Computed properties of SrGaAlTe4 (P4/nbm)

SrGaAlTe4 was modelled from BaGaAlTe4 (P4/nbm; itself a constructed crystal) by replacing Ba by Sr.

The geometry is from r2SCAN (our DFT code, 500 eV cutoff) under symmetry constraints. Single-point runs followed with the hybrid HSE06 (VASP) and the hybrid DD-r2SCANH+SOC (our DFT code). Values from PBEsol (our DFT code) follow a separate relaxation.

Computing times, on virtual CPUs of a shared AMD EPYC server
Method | k-points | One run
r2SCAN (our DFT code) | 3×3×4 | 81 s on 1 CPU
PBEsol (our DFT code) | 3×3×4 | 42 s on 1 CPU
r2SCAN+D3(BJ)-ATM (our DFT code) | 3×3×4 | 47 s on 1 CPU
MS1 (VASP) | 3×3×4 | not given
HSE06 (VASP) | 2×2×2 | not given
DD-r2SCANH+SOC (our DFT code) | 2×2×2 | 2.8 min on 8 CPUs
One run is the wall time to compute the 14-atom cell from scratch, at fixed geometry with those k-points, plus any analysis of its bands, orbitals and charges, which differs between methods. One run of DD-r2SCANH+SOC (our DFT code) leaves out the run for its permittivity.

DD-r2SCANH is a dielectric-dependent global hybrid on r2SCAN, whose share of exact exchange is 1/ε∞. By the cell's electronic permittivity in r2SCAN, 1/ε∞ is 14.3%.

The crystal is tetragonal (P4/nbm). Its primitive cell in POSCAR format:
SrGaAlTe4
1.0
8.3538 0 0
0 8.3538 0
0 0 6.7463
Al Ga Te Sr
2 2 8 2
Direct
0.5 0 0.5
0 0.5 0.5
0.5 0 0
0 0.5 0
0.8281 0.6719 0.2496
0.6719 0.8281 0.7504
0.3281 0.8281 0.2496
0.1719 0.6719 0.7504
0.1719 0.3281 0.2496
0.3281 0.1719 0.7504
0.6719 0.1719 0.2496
0.8281 0.3281 0.7504
0 0 0
0.5 0.5 0

Sr has 8 Te at 3.52 Å; Al has 4 Te at 2.64 Å; Ga has 4 Te at 2.64 Å.

Property | Method and value
Band gap (eV) | r2SCAN gives 1.27, HSE06 gives 1.64, PBEsol gives 0.69, DD-r2SCANH+SOC gives 1.76
Formation energy (eV/atom) | r2SCAN gives −0.955, PBEsol gives −0.772
Volume per atom (Å³) | r2SCAN gives 33.63, PBEsol gives 31.69
Mean static permittivity | r2SCAN gives 11.2
Bulk modulus (GPa) | PBEsol gives 28
Harmonic-mean electron mass (m_e) | r2SCAN gives 0.271, PBEsol gives 0.230

In r2SCAN the valence edge is mainly Te p; the conduction edge is mainly Te p and Ga s.

At 0 K, r2SCAN finds no imaginary vibration at the zone centre.